Relaxed structures from a DFT study of Bi on Ge's site at the 30° Shockley partial in Ge (Fd-3m)

They can include metastable forms and reference structures, such as a clean host or a free molecule. Learned potentials proposed many of the starting structures, and made any amorphous part.

The defect in the perfect supercell (BiGe575), relaxed in r2SCAN:
576
Lattice="20.8635 -19.6703 0 20.8635 19.6703 0 0 0 16.0607" pbc="T T T"
Ge 20.864 -17.21 0.001
Ge 23.181 -16.392 0.001
Ge 16.227 -13.928 0
Ge 23.178 -13.935 0
Ge 18.545 -13.111 0
Ge 25.496 -13.118 0.001
Ge 11.591 -10.652 -0.001
Ge 18.544 -10.654 -0.001
Ge 25.492 -10.659 0.001
Ge 13.909 -9.833 0
Ge 20.862 -9.835 0
Ge 27.809 -9.842 0.004
Ge 13.909 -7.376 -0.001
Ge 20.859 -7.378 -0.001
Ge 27.779 -7.382 0.013
Ge 9.274 -6.556 0
Ge 16.226 -6.557 0
Ge 23.175 -6.556 0
Ge 30.086 -6.547 0.041
Ge 9.273 -4.098 0
Ge 16.227 -4.1 -0.001
Ge 23.178 -4.099 -0.001
Ge 37.097 -4.088 0.013
Ge 4.638 -3.278 0.001
Ge 11.591 -3.28 0
Ge 18.544 -3.281 0
Ge 25.494 -3.275 0.001
Ge 32.429 -3.231 0.041
Ge 4.637 -0.82 0
Ge 11.591 -0.823 0
Ge 18.546 -0.824 0
Ge 25.497 -0.818 -0.001
Ge 32.446 -0.779 0.013
Ge 39.413 -0.814 0.002
Ge 0.004 0.003 0.002
Ge 6.955 -0.002 0.001
Ge 13.909 -0.004 0
Ge 20.863 -0.002 0
Ge 27.813 0.006 0.001
Ge 34.774 0.013 0.004
Ge 6.953 2.455 0
Ge 13.91 2.453 0.001
Ge 20.865 2.456 0
Ge 27.817 2.464 0
Ge 34.773 2.471 0.001
Ge 9.272 3.272 0.002
Ge 16.229 3.27 0
Ge 23.181 3.278 0
Ge 30.133 3.287 0
Ge 37.093 3.285 0.001
Ge 9.269 5.729 0.002
Ge 16.233 5.727 0.002
Ge 23.184 5.736 0
Ge 30.135 5.744 -0.001
Ge 11.59 6.545 0.002
Ge 18.549 6.55 0.002
Ge 25.5 6.558 0
Ge 32.454 6.561 0
Ge 11.584 9.004 0.013
Ge 18.555 9.008 0.005
Ge 25.502 9.016 0
Ge 13.922 9.772 0.023
Ge 20.87 9.834 0.002
Ge 27.819 9.838 0
Ge 20.873 12.291 0.002
Ge 27.82 12.295 0
Ge 16.29 13.122 0.023
Ge 23.188 13.115 0.001
Ge 23.185 15.572 0.001
Ge 18.554 16.397 0.002
Ge 14.025 12.211 0.192
Ge 19.705 -16.39 2.009
Ge 19.703 -13.932 2.008
Ge 26.656 -13.937 2.008
Ge 15.068 -13.109 2.008
Ge 22.02 -13.114 2.009
Ge 15.068 -10.652 2.007
Ge 22.018 -10.656 2.008
Ge 28.969 -10.662 2.01
Ge 10.432 -9.832 2.007
Ge 17.385 -9.834 2.007
Ge 24.335 -9.837 2.009
Ge 10.433 -7.375 2.007
Ge 17.384 -7.376 2.007
Ge 24.323 -7.379 2.012
Ge 31.289 -7.389 2.016
Ge 12.75 -6.556 2.007
Ge 19.702 -6.558 2.007
Ge 26.635 -6.555 2.02
Ge 5.797 -4.098 2.007
Ge 12.75 -4.099 2.007
Ge 19.703 -4.101 2.007
Ge 26.652 -4.097 2.007
Ge 33.623 -4.087 2.016
Ge 8.114 -3.279 2.008
Ge 15.068 -3.281 2.007
Ge 22.02 -3.279 2.008
Ge 28.97 -3.272 2.013
Ge 35.938 -3.267 2.018
Ge 1.163 -0.818 2.009
Ge 8.114 -0.822 2.008
Ge 15.069 -0.823 2.007
Ge 22.022 -0.821 2.007
Ge 28.973 -0.813 2.008
Ge 35.934 -0.809 2.01
Ge 3.48 0.001 2.009
Ge 10.432 -0.004 2.009
Ge 17.387 -0.005 2.007
Ge 24.338 0.001 2.007
Ge 31.285 0.024 2.02
Ge 38.253 0.006 2.01
Ge 3.477 2.458 2.008
Ge 10.431 2.453 2.009
Ge 17.389 2.452 2.008
Ge 24.341 2.459 2.007
Ge 31.291 2.478 2.012
Ge 38.251 2.463 2.008
Ge 5.795 3.276 2.009
Ge 12.749 3.27 2.009
Ge 19.706 3.274 2.008
Ge 26.657 3.282 2.008
Ge 33.612 3.287 2.01
Ge 12.751 5.727 2.011
Ge 19.709 5.732 2.009
Ge 26.66 5.74 2.007
Ge 33.614 5.744 2.007
Ge 15.076 6.527 2.019
Ge 8.111 6.55 2.01
Ge 22.025 6.555 2.008
Ge 28.976 6.562 2.007
Ge 15.086 8.979 2.031
Ge 22.028 9.013 2.009
Ge 28.978 9.019 2.007
Ge 10.425 9.825 2.018
Ge 17.395 9.827 2.013
Ge 24.344 9.836 2.008
Ge 17.423 12.287 2.032
Ge 24.345 12.294 2.008
Ge 19.732 13.116 2.018
Ge 26.661 13.115 2.008
Ge 19.712 15.574 2.011
Ge 22.028 16.395 2.009
Ge 33.601 -6.547 2.062
Ge 20.864 -17.21 4.015
Ge 23.182 -16.392 4.016
Ge 16.226 -13.93 4.015
Ge 23.18 -13.934 4.015
Ge 18.544 -13.112 4.016
Ge 25.498 -13.115 4.016
Ge 11.591 -10.651 4.015
Ge 18.543 -10.655 4.015
Ge 25.495 -10.657 4.015
Ge 13.908 -9.833 4.015
Ge 20.86 -9.835 4.016
Ge 27.812 -9.837 4.018
Ge 13.908 -7.376 4.014
Ge 20.856 -7.378 4.017
Ge 27.811 -7.379 4.015
Ge 9.275 -6.556 4.015
Ge 16.224 -6.557 4.014
Ge 23.171 -6.556 4.019
Ge 30.128 -6.554 4.019
Ge 9.274 -4.098 4.015
Ge 16.227 -4.1 4.015
Ge 23.178 -4.099 4.015
Ge 30.134 -4.096 4.016
Ge 37.098 -4.097 4.021
Ge 4.639 -3.277 4.016
Ge 11.591 -3.28 4.016
Ge 18.544 -3.281 4.015
Ge 25.495 -3.276 4.016
Ge 32.45 -3.27 4.02
Ge 4.638 -0.82 4.016
Ge 11.591 -0.823 4.015
Ge 18.546 -0.825 4.014
Ge 25.497 -0.818 4.015
Ge 32.454 -0.811 4.016
Ge 39.412 -0.817 4.016
Ge 0.003 0.002 4.016
Ge 6.956 -0.001 4.016
Ge 13.909 -0.005 4.016
Ge 20.862 -0.002 4.015
Ge 27.813 0.005 4.016
Ge 34.772 0.007 4.018
Ge 6.955 2.457 4.015
Ge 13.911 2.452 4.016
Ge 20.865 2.455 4.015
Ge 27.816 2.463 4.015
Ge 34.772 2.465 4.016
Ge 9.272 3.274 4.016
Ge 16.231 3.264 4.019
Ge 23.181 3.278 4.015
Ge 30.131 3.291 4.019
Ge 37.09 3.282 4.016
Ge 9.272 5.732 4.016
Ge 16.237 5.718 4.024
Ge 23.184 5.736 4.014
Ge 30.134 5.746 4.016
Ge 11.591 6.548 4.018
Ge 18.55 6.55 4.018
Ge 25.5 6.558 4.015
Ge 32.453 6.562 4.016
Ge 11.593 9.007 4.021
Ge 18.554 9.008 4.02
Ge 25.503 9.016 4.015
Ge 13.911 9.826 4.021
Ge 20.87 9.833 4.018
Ge 27.819 9.839 4.015
Ge 13.919 12.286 4.039
Ge 20.881 12.291 4.023
Ge 27.821 12.296 4.014
Ge 16.235 13.115 4.021
Ge 23.194 13.115 4.019
Ge 23.186 15.573 4.016
Ge 18.551 16.395 4.018
Ge 19.705 -16.39 6.023
Ge 19.703 -13.932 6.022
Ge 26.657 -13.936 6.022
Ge 15.067 -13.11 6.023
Ge 22.021 -13.114 6.023
Ge 15.067 -10.653 6.022
Ge 22.019 -10.656 6.022
Ge 28.974 -10.659 6.022
Ge 10.432 -9.832 6.023
Ge 17.384 -9.834 6.022
Ge 24.336 -9.836 6.023
Ge 10.433 -7.375 6.022
Ge 17.381 -7.377 6.022
Ge 24.335 -7.378 6.021
Ge 31.293 -7.38 6.022
Ge 12.749 -6.556 6.023
Ge 19.696 -6.557 6.022
Ge 26.653 -6.556 6.022
Ge 33.609 -6.553 6.023
Ge 5.798 -4.097 6.023
Ge 12.75 -4.099 6.023
Ge 19.702 -4.1 6.022
Ge 26.655 -4.098 6.021
Ge 33.616 -4.094 6.022
Ge 8.115 -3.278 6.023
Ge 15.067 -3.281 6.023
Ge 22.019 -3.278 6.022
Ge 28.972 -3.274 6.022
Ge 35.933 -3.273 6.024
Ge 1.162 -0.819 6.023
Ge 8.115 -0.821 6.023
Ge 15.069 -0.824 6.023
Ge 22.021 -0.821 6.022
Ge 28.975 -0.816 6.021
Ge 35.934 -0.815 6.022
Ge 3.479 0.001 6.023
Ge 10.432 -0.003 6.023
Ge 17.388 -0.01 6.023
Ge 24.337 0.002 6.022
Ge 31.291 0.008 6.022
Ge 38.251 0.004 6.023
Ge 17.392 2.445 6.023
Ge 3.477 2.458 6.023
Ge 10.432 2.455 6.023
Ge 24.34 2.46 6.022
Ge 31.294 2.466 6.021
Ge 38.25 2.462 6.022
Ge 5.795 3.277 6.023
Ge 12.75 3.272 6.024
Ge 19.706 3.273 6.023
Ge 26.656 3.282 6.022
Ge 33.611 3.285 6.023
Ge 12.753 5.729 6.023
Ge 19.711 5.731 6.023
Ge 26.659 5.74 6.022
Ge 33.613 5.742 6.022
Ge 15.071 6.546 6.024
Ge 8.112 6.553 6.023
Ge 22.027 6.554 6.023
Ge 28.974 6.566 6.022
Ge 15.075 9.005 6.024
Ge 22.029 9.012 6.023
Ge 28.977 9.022 6.022
Ge 10.428 9.832 6.024
Ge 17.39 9.831 6.024
Ge 24.345 9.836 6.023
Ge 17.396 12.29 6.024
Ge 24.353 12.293 6.023
Ge 19.713 13.115 6.024
Ge 26.667 13.115 6.024
Ge 19.711 15.573 6.023
Ge 22.027 16.394 6.024
Ge 20.864 -17.21 8.03
Ge 23.182 -16.392 8.03
Ge 16.226 -13.93 8.029
Ge 23.18 -13.934 8.03
Ge 18.544 -13.112 8.03
Ge 25.497 -13.115 8.03
Ge 11.591 -10.651 8.03
Ge 18.543 -10.655 8.029
Ge 25.495 -10.657 8.029
Ge 13.908 -9.833 8.03
Ge 20.86 -9.836 8.03
Ge 27.812 -9.837 8.028
Ge 13.908 -7.376 8.03
Ge 20.856 -7.378 8.027
Ge 27.81 -7.379 8.028
Ge 9.275 -6.556 8.031
Ge 16.225 -6.557 8.031
Ge 23.17 -6.556 8.025
Ge 30.128 -6.554 8.026
Ge 9.274 -4.098 8.03
Ge 16.227 -4.1 8.03
Ge 23.178 -4.099 8.029
Ge 30.134 -4.095 8.028
Ge 37.097 -4.096 8.026
Ge 4.639 -3.277 8.031
Ge 11.591 -3.28 8.031
Ge 18.544 -3.282 8.031
Ge 25.494 -3.275 8.028
Ge 32.449 -3.269 8.026
Ge 4.638 -0.819 8.03
Ge 11.591 -0.823 8.03
Ge 18.547 -0.825 8.031
Ge 25.496 -0.817 8.028
Ge 32.453 -0.81 8.027
Ge 39.411 -0.817 8.029
Ge 0.002 0.002 8.031
Ge 6.956 -0.001 8.031
Ge 13.909 -0.005 8.031
Ge 20.863 -0.002 8.03
Ge 27.812 0.005 8.027
Ge 34.771 0.008 8.028
Ge 6.954 2.457 8.03
Ge 13.911 2.452 8.03
Ge 20.865 2.455 8.03
Ge 27.816 2.463 8.029
Ge 34.772 2.466 8.029
Ge 9.272 3.274 8.031
Ge 16.231 3.264 8.028
Ge 23.182 3.278 8.031
Ge 30.131 3.291 8.025
Ge 37.09 3.282 8.03
Ge 9.272 5.732 8.029
Ge 16.237 5.719 8.023
Ge 23.185 5.736 8.031
Ge 30.134 5.747 8.027
Ge 11.59 6.549 8.03
Ge 18.55 6.55 8.03
Ge 25.501 6.559 8.031
Ge 32.453 6.562 8.03
Ge 11.592 9.007 8.026
Ge 18.554 9.008 8.028
Ge 25.503 9.016 8.03
Ge 13.91 9.826 8.028
Ge 20.87 9.833 8.03
Ge 27.819 9.839 8.031
Ge 13.918 12.286 8.006
Ge 20.881 12.291 8.024
Ge 27.822 12.296 8.032
Ge 16.234 13.116 8.028
Ge 23.194 13.115 8.028
Ge 23.186 15.573 8.03
Ge 18.55 16.395 8.03
Ge 19.705 -16.39 10.037
Ge 19.703 -13.932 10.037
Ge 26.656 -13.937 10.037
Ge 15.068 -13.109 10.037
Ge 22.02 -13.114 10.037
Ge 15.068 -10.652 10.037
Ge 22.018 -10.657 10.036
Ge 28.969 -10.662 10.035
Ge 10.432 -9.832 10.038
Ge 17.385 -9.834 10.037
Ge 24.335 -9.837 10.036
Ge 10.433 -7.375 10.038
Ge 17.384 -7.377 10.037
Ge 24.323 -7.38 10.031
Ge 31.288 -7.389 10.029
Ge 12.75 -6.556 10.039
Ge 19.701 -6.558 10.037
Ge 26.633 -6.554 10.024
Ge 33.6 -6.546 9.985
Ge 5.797 -4.098 10.038
Ge 12.75 -4.099 10.038
Ge 19.703 -4.101 10.037
Ge 26.651 -4.096 10.035
Ge 33.621 -4.086 10.029
Ge 8.114 -3.279 10.039
Ge 15.068 -3.28 10.038
Ge 22.02 -3.279 10.037
Ge 28.969 -3.271 10.032
Ge 35.937 -3.267 10.03
Ge 1.162 -0.818 10.037
Ge 8.114 -0.822 10.038
Ge 15.069 -0.823 10.038
Ge 22.022 -0.821 10.037
Ge 28.972 -0.812 10.035
Ge 35.934 -0.809 10.035
Ge 3.479 0.001 10.038
Ge 10.432 -0.004 10.038
Ge 17.387 -0.005 10.039
Ge 24.338 0.001 10.037
Ge 31.284 0.026 10.023
Ge 38.253 0.006 10.037
Ge 3.477 2.458 10.037
Ge 10.431 2.453 10.037
Ge 17.389 2.452 10.038
Ge 24.341 2.459 10.037
Ge 31.291 2.479 10.031
Ge 38.251 2.464 10.037
Ge 5.795 3.276 10.038
Ge 12.749 3.27 10.038
Ge 19.706 3.274 10.038
Ge 26.657 3.282 10.037
Ge 33.612 3.288 10.036
Ge 12.751 5.728 10.035
Ge 19.709 5.732 10.037
Ge 26.66 5.74 10.037
Ge 33.614 5.744 10.036
Ge 15.076 6.528 10.029
Ge 8.111 6.551 10.037
Ge 22.025 6.555 10.038
Ge 28.976 6.562 10.037
Ge 15.085 8.98 10.016
Ge 22.028 9.013 10.037
Ge 28.978 9.019 10.038
Ge 10.424 9.825 10.03
Ge 17.395 9.828 10.036
Ge 24.344 9.836 10.038
Ge 17.422 12.287 10.016
Ge 24.346 12.294 10.038
Ge 19.731 13.116 10.03
Ge 26.662 13.115 10.039
Ge 19.711 15.574 10.035
Ge 22.028 16.395 10.038
Ge 14.025 12.211 11.852
Ge 20.864 -17.209 12.045
Ge 23.181 -16.392 12.045
Ge 16.227 -13.928 12.044
Ge 23.178 -13.935 12.044
Ge 18.545 -13.111 12.045
Ge 25.495 -13.118 12.044
Ge 11.591 -10.651 12.045
Ge 18.544 -10.654 12.044
Ge 25.492 -10.66 12.043
Ge 13.909 -9.833 12.046
Ge 20.861 -9.835 12.045
Ge 27.809 -9.841 12.042
Ge 13.909 -7.376 12.045
Ge 20.859 -7.378 12.045
Ge 27.778 -7.382 12.029
Ge 9.274 -6.556 12.046
Ge 16.226 -6.557 12.045
Ge 23.175 -6.557 12.044
Ge 30.085 -6.547 12.004
Ge 9.274 -4.098 12.046
Ge 16.227 -4.1 12.045
Ge 23.177 -4.099 12.044
Ge 30.122 -4.086 12.047
Ge 37.097 -4.088 12.034
Ge 4.638 -3.278 12.046
Ge 11.591 -3.28 12.046
Ge 18.544 -3.281 12.045
Ge 25.493 -3.275 12.043
Ge 32.428 -3.231 12.005
Ge 4.637 -0.82 12.046
Ge 11.591 -0.822 12.046
Ge 18.546 -0.824 12.045
Ge 25.497 -0.818 12.044
Ge 32.445 -0.778 12.029
Ge 39.413 -0.814 12.044
Ge 0.004 0.003 12.045
Ge 6.955 -0.002 12.046
Ge 13.909 -0.004 12.046
Ge 20.863 -0.002 12.045
Ge 27.813 0.007 12.043
Ge 34.774 0.013 12.041
Ge 6.953 2.455 12.045
Ge 13.91 2.453 12.045
Ge 20.865 2.456 12.045
Ge 27.817 2.465 12.044
Ge 34.773 2.471 12.043
Ge 9.272 3.272 12.046
Ge 16.229 3.27 12.047
Ge 23.182 3.278 12.045
Ge 30.133 3.288 12.044
Ge 37.092 3.286 12.044
Ge 9.269 5.729 12.044
Ge 16.233 5.727 12.045
Ge 23.184 5.736 12.045
Ge 30.135 5.745 12.045
Ge 11.589 6.544 12.045
Ge 18.549 6.55 12.046
Ge 25.5 6.559 12.046
Ge 32.454 6.562 12.045
Ge 11.584 9.004 12.034
Ge 18.554 9.008 12.042
Ge 25.502 9.016 12.045
Ge 13.922 9.772 12.027
Ge 20.87 9.834 12.046
Ge 27.819 9.838 12.046
Ge 20.872 12.291 12.045
Ge 27.82 12.296 12.046
Ge 16.289 13.122 12.028
Ge 23.188 13.115 12.047
Ge 23.184 15.572 12.046
Ge 18.554 16.397 12.045
Ge 19.711 -16.383 14.054
Ge 19.706 -13.927 14.052
Ge 26.645 -13.948 14.053
Ge 15.068 -13.11 14.053
Ge 22.023 -13.111 14.053
Ge 15.068 -10.652 14.053
Ge 22.021 -10.654 14.052
Ge 28.947 -10.687 14.053
Ge 10.432 -9.832 14.053
Ge 17.385 -9.834 14.053
Ge 24.338 -9.835 14.053
Ge 31.068 -7.459 14.052
Ge 10.433 -7.375 14.053
Ge 17.384 -7.377 14.052
Ge 24.332 -7.378 14.052
Ge 12.75 -6.557 14.053
Ge 19.701 -6.558 14.053
Ge 26.647 -6.554 14.052
Bi 33.614 -6.558 14.054
Ge 5.797 -4.098 14.053
Ge 12.75 -4.099 14.053
Ge 19.703 -4.1 14.053
Ge 26.649 -4.096 14.052
Ge 33.614 -3.859 14.052
Ge 8.114 -3.278 14.054
Ge 15.068 -3.281 14.053
Ge 22.02 -3.279 14.053
Ge 28.963 -3.266 14.053
Ge 35.98 -3.232 14.054
Ge 1.159 -0.82 14.053
Ge 8.114 -0.821 14.053
Ge 15.069 -0.823 14.053
Ge 22.022 -0.821 14.052
Ge 28.973 -0.808 14.052
Ge 35.95 -0.779 14.053
Ge 3.476 -0.003 14.054
Ge 10.432 -0.003 14.054
Ge 17.387 -0.006 14.053
Ge 24.338 0.002 14.053
Ge 31.289 0.014 14.052
Ge 38.268 0.022 14.054
Ge 3.473 2.453 14.053
Ge 10.431 2.454 14.053
Ge 17.389 2.452 14.053
Ge 24.341 2.46 14.052
Ge 31.293 2.472 14.052
Ge 38.257 2.476 14.053
Ge 5.79 3.268 14.054
Ge 12.75 3.271 14.054
Ge 19.706 3.275 14.053
Ge 26.657 3.282 14.053
Ge 33.612 3.286 14.053
Ge 12.751 5.73 14.053
Ge 19.709 5.732 14.053
Ge 26.66 5.74 14.053
Ge 33.613 5.743 14.052
Ge 8.099 6.531 14.054
Ge 15.071 6.543 14.054
Ge 22.025 6.555 14.054
Ge 28.976 6.562 14.053
Ge 15.085 9.002 14.055
Ge 22.027 9.013 14.053
Ge 28.978 9.019 14.053
Ge 10.406 9.772 14.054
Ge 17.4 9.824 14.055
Ge 24.343 9.836 14.054
Ge 17.401 12.28 14.055
Ge 24.346 12.294 14.054
Ge 19.715 13.115 14.054
Ge 26.662 13.115 14.054
Ge 19.708 15.573 14.053
Ge 22.026 16.393 14.054
Ge 30.123 -4.087 16.058
